Relaxed structures from a DFT study of AlH2(hfac) adsorbed on Rh(111)

They can include metastable forms and reference structures, such as a clean host or a free molecule. Learned potentials proposed many of the starting structures, and made any amorphous part.

A slab (AlC5F6H3O2Rh100), relaxed in rev-vdW-DF2 with the first 50 atoms held:
117
Lattice="13.4753 0 0 -6.7377 11.67 0 0 0 25" pbc="T T F"
Rh 0 1.556 6
Rh 2.695 1.556 6
Rh 5.39 1.556 6
Rh 8.085 1.556 6
Rh 10.78 1.556 6
Rh -1.347 3.89 6
Rh 1.348 3.89 6
Rh 4.043 3.89 6
Rh 6.738 3.89 6
Rh 9.433 3.89 6
Rh -2.695 6.224 6
Rh 0 6.224 6
Rh 2.695 6.224 6
Rh 5.39 6.224 6
Rh 8.085 6.224 6
Rh -4.043 8.558 6
Rh -1.347 8.558 6
Rh 1.348 8.558 6
Rh 4.043 8.558 6
Rh 6.738 8.558 6
Rh -5.39 10.892 6
Rh -2.695 10.892 6
Rh 0 10.892 6
Rh 2.695 10.892 6
Rh 5.39 10.892 6
Rh 1.348 0.778 8.2
Rh 4.043 0.778 8.2
Rh 6.738 0.778 8.2
Rh 9.433 0.778 8.2
Rh 12.128 0.778 8.2
Rh 0 3.112 8.2
Rh 2.695 3.112 8.2
Rh 5.39 3.112 8.2
Rh 8.085 3.112 8.2
Rh 10.78 3.112 8.2
Rh -1.347 5.446 8.2
Rh 1.348 5.446 8.2
Rh 4.043 5.446 8.2
Rh 6.738 5.446 8.2
Rh 9.433 5.446 8.2
Rh -2.695 7.78 8.2
Rh 0 7.78 8.2
Rh 2.695 7.78 8.2
Rh 5.39 7.78 8.2
Rh 8.085 7.78 8.2
Rh -4.043 10.114 8.2
Rh -1.347 10.114 8.2
Rh 1.348 10.114 8.2
Rh 4.043 10.114 8.2
Rh 6.738 10.114 8.2
Rh 2.705 9.346 10.341
Rh 0 0.004 10.356
Rh 10.774 -0.001 10.36
Rh -1.347 2.341 10.36
Rh 1.345 2.341 10.36
Rh 4.044 2.332 10.362
Rh 6.735 2.33 10.36
Rh 9.428 2.329 10.358
Rh -2.693 4.669 10.353
Rh -0.001 4.683 10.377
Rh 2.69 4.676 10.364
Rh 5.386 4.669 10.358
Rh 8.083 4.668 10.354
Rh -4.038 7.005 10.36
Rh -1.336 6.996 10.368
Rh 1.329 6.989 10.361
Rh 4.029 7.003 10.363
Rh 6.734 7.004 10.356
Rh -5.383 9.338 10.355
Rh -2.667 9.325 10.396
Rh 0.003 9.334 10.377
Rh 5.391 9.34 10.354
Rh -4.033 11.667 10.363
Rh -1.339 11.662 10.376
Rh 1.337 11.659 10.383
Rh 0.003 1.561 12.528
Rh 2.686 1.567 12.53
Rh 5.375 1.584 12.533
Rh 8.094 1.579 12.532
Rh 10.788 1.564 12.53
Rh -1.351 3.883 12.525
Rh 1.345 3.896 12.531
Rh 4.042 3.895 12.529
Rh 6.736 3.898 12.527
Rh 9.426 3.886 12.518
Rh -2.727 6.203 12.512
Rh 2.685 6.21 12.545
Rh 5.39 6.223 12.526
Rh 8.073 6.224 12.52
Rh 1.396 8.54 12.495
Rh 4.098 8.548 12.548
Rh -4.064 8.566 12.526
Rh 6.743 8.56 12.524
Rh -5.394 10.899 12.526
Rh -2.724 10.907 12.531
Rh 5.407 10.906 12.524
Rh -1.387 8.526 12.587
Rh 2.72 10.936 12.562
Rh -0.026 6.237 12.741
Rh -0.023 10.957 12.698
H 2.697 9.297 13.489
H -0.179 11.214 14.33
Al 0.354 9.429 14.527
O -0.896 8.118 14.742
C -0.343 6.815 14.777
F -2.617 6.057 15.11
C 1.007 6.692 15.373
F -1.003 4.627 15.526
H 1.381 5.678 15.512
C -1.334 5.939 15.565
C 1.732 7.721 15.909
O 1.423 9.019 15.881
F 4.067 8.124 15.951
F 3.392 6.148 16.602
C 3.066 7.46 16.59
F -1.368 6.307 16.866
F 3.047 7.898 17.868

A slab (AlC5F6H3O2Rh100), relaxed in rev-vdW-DF2 with the first 50 atoms held:
117
Lattice="13.4753 0 0 -6.7377 11.67 0 0 0 25" pbc="T T F"
Rh 0 1.556 6
Rh 2.695 1.556 6
Rh 5.39 1.556 6
Rh 8.085 1.556 6
Rh 10.78 1.556 6
Rh -1.347 3.89 6
Rh 1.348 3.89 6
Rh 4.043 3.89 6
Rh 6.738 3.89 6
Rh 9.433 3.89 6
Rh -2.695 6.224 6
Rh 0 6.224 6
Rh 2.695 6.224 6
Rh 5.39 6.224 6
Rh 8.085 6.224 6
Rh -4.043 8.558 6
Rh -1.347 8.558 6
Rh 1.348 8.558 6
Rh 4.043 8.558 6
Rh 6.738 8.558 6
Rh -5.39 10.892 6
Rh -2.695 10.892 6
Rh 0 10.892 6
Rh 2.695 10.892 6
Rh 5.39 10.892 6
Rh 1.348 0.778 8.2
Rh 4.043 0.778 8.2
Rh 6.738 0.778 8.2
Rh 9.433 0.778 8.2
Rh 12.128 0.778 8.2
Rh 0 3.112 8.2
Rh 2.695 3.112 8.2
Rh 5.39 3.112 8.2
Rh 8.085 3.112 8.2
Rh 10.78 3.112 8.2
Rh -1.347 5.446 8.2
Rh 1.348 5.446 8.2
Rh 4.043 5.446 8.2
Rh 6.738 5.446 8.2
Rh 9.433 5.446 8.2
Rh -2.695 7.78 8.2
Rh 0 7.78 8.2
Rh 2.695 7.78 8.2
Rh 5.39 7.78 8.2
Rh 8.085 7.78 8.2
Rh -4.043 10.114 8.2
Rh -1.347 10.114 8.2
Rh 1.348 10.114 8.2
Rh 4.043 10.114 8.2
Rh 6.738 10.114 8.2
Rh 2.676 0.011 10.32
Rh 1.348 2.335 10.359
Rh 4.049 2.327 10.368
Rh 6.737 2.329 10.366
Rh 9.428 2.327 10.359
Rh 12.129 2.33 10.356
Rh -2.697 4.675 10.357
Rh 0.001 4.672 10.356
Rh 2.699 4.666 10.359
Rh 5.394 4.666 10.365
Rh 8.086 4.67 10.361
Rh -4.041 7.019 10.376
Rh -1.35 7.014 10.374
Rh 1.348 7.009 10.361
Rh 4.046 7.002 10.357
Rh 6.743 7.003 10.358
Rh -5.373 9.332 10.378
Rh -2.7 9.336 10.357
Rh -0.014 9.336 10.402
Rh 2.692 9.336 10.36
Rh 5.398 9.337 10.361
Rh -6.73 11.662 10.372
Rh -1.333 11.664 10.368
Rh 1.339 11.665 10.375
Rh 4.04 11.664 10.362
Rh 0.001 1.554 12.532
Rh 2.678 1.558 12.522
Rh 8.111 1.562 12.534
Rh 10.793 1.554 12.528
Rh -1.34 3.877 12.523
Rh 1.345 3.891 12.526
Rh 9.44 3.877 12.522
Rh -2.691 6.19 12.516
Rh 0.015 6.212 12.522
Rh 2.704 6.221 12.525
Rh 5.394 6.235 12.53
Rh 8.077 6.217 12.53
Rh 1.374 8.536 12.53
Rh 6.742 8.55 12.526
Rh 4.057 8.555 12.53
Rh -5.376 10.885 12.548
Rh -2.728 10.932 12.451
Rh 2.725 10.888 12.53
Rh 5.399 10.889 12.532
Rh 5.391 1.542 12.57
Rh 4.022 3.903 12.55
Rh 6.769 3.904 12.557
Rh -1.374 8.525 12.584
Rh -4.025 8.54 12.732
Rh 0.058 10.897 12.705
H 5.403 3.114 13.533
H 0.354 10.866 14.337
Al -1.488 10.565 14.522
O -1.983 8.818 14.746
C -3.382 8.62 14.767
F -2.883 6.286 15.15
C -4.201 9.732 15.304
H -5.265 9.53 15.43
F 8.539 6.956 15.539
C -3.638 7.339 15.579
F 2.192 1.448 15.793
C -3.707 10.901 15.821
O -2.435 11.3 15.829
C 2.103 0.259 16.449
F -5.931 11.545 16.418
F -3.314 7.525 16.88
F 2.44 0.487 17.737

A slab (AlC5F6H3O2Rh100), relaxed in rev-vdW-DF2 with the first 50 atoms held:
117
Lattice="13.4753 0 0 -6.7377 11.67 0 0 0 25" pbc="T T F"
Rh 0 1.556 6
Rh 2.695 1.556 6
Rh 5.39 1.556 6
Rh 8.085 1.556 6
Rh 10.78 1.556 6
Rh -1.347 3.89 6
Rh 1.348 3.89 6
Rh 4.043 3.89 6
Rh 6.738 3.89 6
Rh 9.433 3.89 6
Rh -2.695 6.224 6
Rh 0 6.224 6
Rh 2.695 6.224 6
Rh 5.39 6.224 6
Rh 8.085 6.224 6
Rh -4.043 8.558 6
Rh -1.347 8.558 6
Rh 1.348 8.558 6
Rh 4.043 8.558 6
Rh 6.738 8.558 6
Rh -5.39 10.892 6
Rh -2.695 10.892 6
Rh 0 10.892 6
Rh 2.695 10.892 6
Rh 5.39 10.892 6
Rh 1.348 0.778 8.2
Rh 4.043 0.778 8.2
Rh 6.738 0.778 8.2
Rh 9.433 0.778 8.2
Rh 12.128 0.778 8.2
Rh 0 3.112 8.2
Rh 2.695 3.112 8.2
Rh 5.39 3.112 8.2
Rh 8.085 3.112 8.2
Rh 10.78 3.112 8.2
Rh -1.347 5.446 8.2
Rh 1.348 5.446 8.2
Rh 4.043 5.446 8.2
Rh 6.738 5.446 8.2
Rh 9.433 5.446 8.2
Rh -2.695 7.78 8.2
Rh 0 7.78 8.2
Rh 2.695 7.78 8.2
Rh 5.39 7.78 8.2
Rh 8.085 7.78 8.2
Rh -4.043 10.114 8.2
Rh -1.347 10.114 8.2
Rh 1.348 10.114 8.2
Rh 4.043 10.114 8.2
Rh 6.738 10.114 8.2
Rh -1.344 6.989 10.34
Rh 0.007 0 10.361
Rh -1.345 2.332 10.355
Rh 1.352 2.331 10.361
Rh 4.041 2.332 10.355
Rh 6.735 2.328 10.359
Rh 9.431 2.327 10.353
Rh -2.693 4.665 10.353
Rh 0.001 4.673 10.361
Rh 2.694 4.675 10.359
Rh 5.391 4.67 10.354
Rh 8.088 4.67 10.354
Rh -4.036 7.014 10.363
Rh 1.342 7.017 10.384
Rh 4.04 7.005 10.361
Rh 6.741 7.005 10.358
Rh -5.381 9.337 10.365
Rh -0.003 9.333 10.373
Rh 2.685 9.334 10.376
Rh 5.388 9.334 10.362
Rh -2.698 9.358 10.362
Rh 1.323 11.65 10.396
Rh -4.03 11.662 10.377
Rh -1.36 11.663 10.371
Rh 4.034 11.662 10.361
Rh 0.006 1.552 12.527
Rh 2.691 1.56 12.524
Rh 5.395 1.596 12.514
Rh 8.106 1.572 12.527
Rh 10.791 1.556 12.527
Rh -1.345 3.867 12.525
Rh 1.352 3.881 12.529
Rh 4.045 3.899 12.518
Rh 6.748 3.901 12.52
Rh 9.436 3.882 12.524
Rh 2.708 6.205 12.528
Rh 5.402 6.221 12.525
Rh 8.086 6.225 12.527
Rh -1.389 8.523 12.495
Rh -4.048 8.57 12.547
Rh 4.076 8.559 12.531
Rh 6.743 8.555 12.53
Rh -5.381 10.888 12.532
Rh 2.727 10.912 12.532
Rh 5.409 10.895 12.531
Rh -2.733 6.175 12.552
Rh 0.022 6.184 12.564
Rh -0.003 10.941 12.584
Rh 1.419 8.551 12.696
Rh -2.665 10.91 12.742
H -1.398 7.018 13.492
H 1.713 8.574 14.331
Al -0.097 8.984 14.526
O -0.602 10.723 14.743
C -2.006 10.901 14.777
F 5.216 1.579 15.105
C -2.793 9.796 15.371
F 3.17 0.901 15.524
H -3.857 9.985 15.511
C 4.471 0.528 15.562
O -0.992 8.265 15.878
C -2.269 8.651 15.907
F -3.093 6.429 15.961
C -3.165 7.631 16.592
F -4.464 8.008 16.601
F 4.807 0.376 16.863
F -2.779 7.436 17.872

A slab (AlC5F6H3O2Rh100), relaxed in rev-vdW-DF2 with the first 50 atoms held:
117
Lattice="13.4753 0 0 -6.7377 11.67 0 0 0 25" pbc="T T F"
Rh 0 1.556 6
Rh 2.695 1.556 6
Rh 5.39 1.556 6
Rh 8.085 1.556 6
Rh 10.78 1.556 6
Rh -1.347 3.89 6
Rh 1.348 3.89 6
Rh 4.043 3.89 6
Rh 6.738 3.89 6
Rh 9.433 3.89 6
Rh -2.695 6.224 6
Rh 0 6.224 6
Rh 2.695 6.224 6
Rh 5.39 6.224 6
Rh 8.085 6.224 6
Rh -4.043 8.558 6
Rh -1.347 8.558 6
Rh 1.348 8.558 6
Rh 4.043 8.558 6
Rh 6.738 8.558 6
Rh -5.39 10.892 6
Rh -2.695 10.892 6
Rh 0 10.892 6
Rh 2.695 10.892 6
Rh 5.39 10.892 6
Rh 1.348 0.778 8.2
Rh 4.043 0.778 8.2
Rh 6.738 0.778 8.2
Rh 9.433 0.778 8.2
Rh 12.128 0.778 8.2
Rh 0 3.112 8.2
Rh 2.695 3.112 8.2
Rh 5.39 3.112 8.2
Rh 8.085 3.112 8.2
Rh 10.78 3.112 8.2
Rh -1.347 5.446 8.2
Rh 1.348 5.446 8.2
Rh 4.043 5.446 8.2
Rh 6.738 5.446 8.2
Rh 9.433 5.446 8.2
Rh -2.695 7.78 8.2
Rh 0 7.78 8.2
Rh 2.695 7.78 8.2
Rh 5.39 7.78 8.2
Rh 8.085 7.78 8.2
Rh -4.043 10.114 8.2
Rh -1.347 10.114 8.2
Rh 1.348 10.114 8.2
Rh 4.043 10.114 8.2
Rh 6.738 10.114 8.2
Rh 1.36 2.334 10.33
Rh 5.399 9.332 10.334
Rh 8.087 0.002 10.356
Rh 10.778 0.026 10.389
Rh 13.467 0.011 10.377
Rh 4.044 2.328 10.361
Rh 6.743 2.331 10.358
Rh 9.448 2.328 10.379
Rh 12.112 2.333 10.366
Rh -2.682 4.657 10.373
Rh -0.014 4.656 10.377
Rh 2.695 4.667 10.35
Rh 5.399 4.668 10.353
Rh 8.1 4.663 10.365
Rh -4.039 7.003 10.368
Rh -1.349 6.996 10.357
Rh 1.344 6.995 10.358
Rh 4.047 7.002 10.35
Rh 6.746 7.01 10.363
Rh -2.701 9.337 10.362
Rh -0.001 9.334 10.356
Rh 2.698 9.341 10.356
Rh -5.392 9.356 10.394
Rh -4.063 11.661 10.397
Rh -1.357 11.667 10.368
Rh 8.071 1.546 12.526
Rh 0.048 1.65 12.463
Rh 2.709 1.589 12.541
Rh 1.398 3.928 12.507
Rh 4.065 3.916 12.527
Rh 6.741 3.896 12.525
Rh 9.428 3.897 12.524
Rh -2.681 6.216 12.534
Rh -0.003 6.228 12.531
Rh 2.706 6.236 12.519
Rh 5.396 6.223 12.527
Rh 8.091 6.215 12.531
Rh -4.04 8.546 12.538
Rh 1.341 8.541 12.524
Rh 4.043 8.543 12.521
Rh 6.729 8.539 12.535
Rh -1.343 8.552 12.526
Rh 5.333 10.837 12.5
Rh -0.001 10.872 12.525
Rh 2.666 10.858 12.53
Rh 5.424 1.576 12.551
Rh -2.692 10.86 12.559
Rh -1.314 3.855 12.712
Rh 10.72 1.501 12.832
Rh -5.404 10.877 12.764
H 4.071 0.789 13.519
Al 13.256 0.204 14.446
H -5.365 10.924 14.449
O 0.011 2.036 14.609
C -1.031 2.987 14.651
C 11.086 2.417 14.764
C 10.822 1.028 15.037
H 10.303 3.127 15.049
O 11.757 0.117 15.393
F 8.494 1.537 15.4
F 2.353 11.096 15.445
F 0.527 4.586 15.524
C 9.502 0.684 15.727
C -0.687 4.026 15.72
F -1.609 5.017 15.771
F -0.66 3.441 16.95
F 9.662 0.761 17.068

A slab (AlC5F6H3O2Rh100), relaxed in rev-vdW-DF2 with the first 50 atoms held:
117
Lattice="13.4753 0 0 -6.7377 11.67 0 0 0 25" pbc="T T F"
Rh 0 1.556 6
Rh 2.695 1.556 6
Rh 5.39 1.556 6
Rh 8.085 1.556 6
Rh 10.78 1.556 6
Rh -1.347 3.89 6
Rh 1.348 3.89 6
Rh 4.043 3.89 6
Rh 6.738 3.89 6
Rh 9.433 3.89 6
Rh -2.695 6.224 6
Rh 0 6.224 6
Rh 2.695 6.224 6
Rh 5.39 6.224 6
Rh 8.085 6.224 6
Rh -4.043 8.558 6
Rh -1.347 8.558 6
Rh 1.348 8.558 6
Rh 4.043 8.558 6
Rh 6.738 8.558 6
Rh -5.39 10.892 6
Rh -2.695 10.892 6
Rh 0 10.892 6
Rh 2.695 10.892 6
Rh 5.39 10.892 6
Rh 1.348 0.778 8.2
Rh 4.043 0.778 8.2
Rh 6.738 0.778 8.2
Rh 9.433 0.778 8.2
Rh 12.128 0.778 8.2
Rh 0 3.112 8.2
Rh 2.695 3.112 8.2
Rh 5.39 3.112 8.2
Rh 8.085 3.112 8.2
Rh 10.78 3.112 8.2
Rh -1.347 5.446 8.2
Rh 1.348 5.446 8.2
Rh 4.043 5.446 8.2
Rh 6.738 5.446 8.2
Rh 9.433 5.446 8.2
Rh -2.695 7.78 8.2
Rh 0 7.78 8.2
Rh 2.695 7.78 8.2
Rh 5.39 7.78 8.2
Rh 8.085 7.78 8.2
Rh -4.043 10.114 8.2
Rh -1.347 10.114 8.2
Rh 1.348 10.114 8.2
Rh 4.043 10.114 8.2
Rh 6.738 10.114 8.2
Rh 5.386 4.664 10.348
Rh -4.041 7.003 10.35
Rh -5.39 9.338 10.347
Rh -1.347 11.669 10.343
Rh 2.694 0.005 10.352
Rh 1.349 2.342 10.356
Rh 4.039 2.34 10.355
Rh 6.742 2.324 10.356
Rh 9.431 2.325 10.358
Rh 12.125 2.327 10.355
Rh -2.692 4.665 10.351
Rh 0.007 4.674 10.355
Rh 2.693 4.697 10.401
Rh 8.085 4.665 10.353
Rh -1.339 7.008 10.353
Rh 1.357 7.008 10.402
Rh 4.025 6.991 10.356
Rh 6.731 7.003 10.351
Rh -2.688 9.338 10.354
Rh 0.018 9.332 10.382
Rh 2.689 9.322 10.414
Rh 5.372 9.333 10.37
Rh 1.362 11.649 10.387
Rh 4.036 11.662 10.37
Rh 6.727 11.665 10.358
Rh 0.009 1.563 12.527
Rh 2.695 1.553 12.525
Rh 5.384 1.561 12.522
Rh 8.077 1.595 12.532
Rh 10.801 1.587 12.531
Rh -1.349 3.88 12.522
Rh 1.344 3.875 12.534
Rh 4.046 3.87 12.523
Rh 6.745 3.882 12.514
Rh 9.436 3.894 12.524
Rh -2.71 6.214 12.51
Rh -0.032 6.18 12.515
Rh 5.432 6.187 12.498
Rh 8.098 6.22 12.514
Rh 4.144 8.506 12.53
Rh -4.048 8.555 12.518
Rh -1.393 8.557 12.519
Rh 6.78 8.566 12.515
Rh -5.383 10.896 12.522
Rh -2.712 10.898 12.517
Rh -0.074 10.925 12.528
Rh 5.428 10.898 12.533
Rh 2.732 10.977 12.733
Rh 2.724 6.224 12.834
Rh 1.242 8.479 12.81
H 1.225 10.219 13.478
H 3.132 11.429 14.271
Al 3.009 9.514 14.566
O 4.08 8.043 14.741
C 2.008 6.718 14.828
C 3.438 6.809 14.787
C 1.179 7.96 14.93
H 1.582 5.794 15.232
F -0.747 6.514 15.162
F 5.553 5.814 15.314
F -1.084 8.675 15.368
F 3.762 4.579 15.592
C -0.184 7.688 15.588
C 4.24 5.844 15.652
O 1.733 9.02 15.656
F 4.179 6.238 16.948
F -0.041 7.568 16.924

A slab (AlC5F6H3O2Rh100), relaxed in rev-vdW-DF2 with the first 50 atoms held:
117
Lattice="13.4753 0 0 -6.7377 11.67 0 0 0 25" pbc="T T F"
Rh 0 1.556 6
Rh 2.695 1.556 6
Rh 5.39 1.556 6
Rh 8.085 1.556 6
Rh 10.78 1.556 6
Rh -1.347 3.89 6
Rh 1.348 3.89 6
Rh 4.043 3.89 6
Rh 6.738 3.89 6
Rh 9.433 3.89 6
Rh -2.695 6.224 6
Rh 0 6.224 6
Rh 2.695 6.224 6
Rh 5.39 6.224 6
Rh 8.085 6.224 6
Rh -4.043 8.558 6
Rh -1.347 8.558 6
Rh 1.348 8.558 6
Rh 4.043 8.558 6
Rh 6.738 8.558 6
Rh -5.39 10.892 6
Rh -2.695 10.892 6
Rh 0 10.892 6
Rh 2.695 10.892 6
Rh 5.39 10.892 6
Rh 1.348 0.778 8.2
Rh 4.043 0.778 8.2
Rh 6.738 0.778 8.2
Rh 9.433 0.778 8.2
Rh 12.128 0.778 8.2
Rh 0 3.112 8.2
Rh 2.695 3.112 8.2
Rh 5.39 3.112 8.2
Rh 8.085 3.112 8.2
Rh 10.78 3.112 8.2
Rh -1.347 5.446 8.2
Rh 1.348 5.446 8.2
Rh 4.043 5.446 8.2
Rh 6.738 5.446 8.2
Rh 9.433 5.446 8.2
Rh -2.695 7.78 8.2
Rh 0 7.78 8.2
Rh 2.695 7.78 8.2
Rh 5.39 7.78 8.2
Rh 8.085 7.78 8.2
Rh -4.043 10.114 8.2
Rh -1.347 10.114 8.2
Rh 1.348 10.114 8.2
Rh 4.043 10.114 8.2
Rh 6.738 10.114 8.2
Rh 1.353 2.319 10.325
Rh 4.058 7 10.327
Rh 5.393 9.334 10.35
Rh 6.736 11.668 10.347
Rh 2.698 0 10.351
Rh 5.389 0.01 10.361
Rh 8.087 0.003 10.356
Rh 10.784 0.007 10.358
Rh 6.736 2.339 10.363
Rh 9.438 2.339 10.359
Rh -1.345 2.352 10.377
Rh 4.04 2.356 10.39
Rh -2.677 4.663 10.376
Rh -0.007 4.678 10.365
Rh 2.687 4.668 10.372
Rh 5.372 4.661 10.397
Rh 8.087 4.665 10.368
Rh -4.032 6.992 10.364
Rh -1.33 6.99 10.394
Rh 1.337 6.997 10.385
Rh 6.737 6.992 10.363
Rh -2.691 9.333 10.357
Rh 0.001 9.334 10.356
Rh 2.693 9.332 10.358
Rh 8.087 9.328 10.35
Rh -0.014 1.486 12.508
Rh 2.701 1.502 12.515
Rh 5.398 1.552 12.532
Rh 8.09 1.559 12.527
Rh 10.775 1.555 12.532
Rh 1.295 3.734 12.479
Rh 6.754 3.891 12.539
Rh 9.446 3.882 12.537
Rh -2.727 6.227 12.526
Rh 5.41 6.242 12.535
Rh 8.09 6.228 12.533
Rh 2.776 6.322 12.524
Rh -4.053 8.559 12.524
Rh -1.365 8.609 12.53
Rh 1.355 8.62 12.533
Rh 4.055 8.578 12.524
Rh 6.742 8.56 12.526
Rh -5.392 10.867 12.522
Rh -2.7 10.888 12.527
Rh 0.003 10.914 12.524
Rh 2.705 10.91 12.525
Rh 5.388 10.877 12.521
Rh -1.312 3.87 12.73
Rh 4.064 3.876 12.775
Rh -0.104 6.356 12.843
H 1.356 5.451 12.981
H 4.055 3.79 14.465
Al 2.447 4.692 14.494
O 0.937 3.623 14.644
C -0.404 4.069 14.671
C -0.57 5.537 14.818
H -1.574 5.864 15.106
C 0.501 6.419 15.158
O 1.761 6.057 15.426
F -1.063 1.927 15.526
F -1.076 8.193 15.546
F 1.052 8.72 15.512
C -1.15 3.259 15.734
F 11.015 3.595 15.791
C 0.17 7.747 15.839
F -0.623 3.502 16.967
F 0.232 7.585 17.182
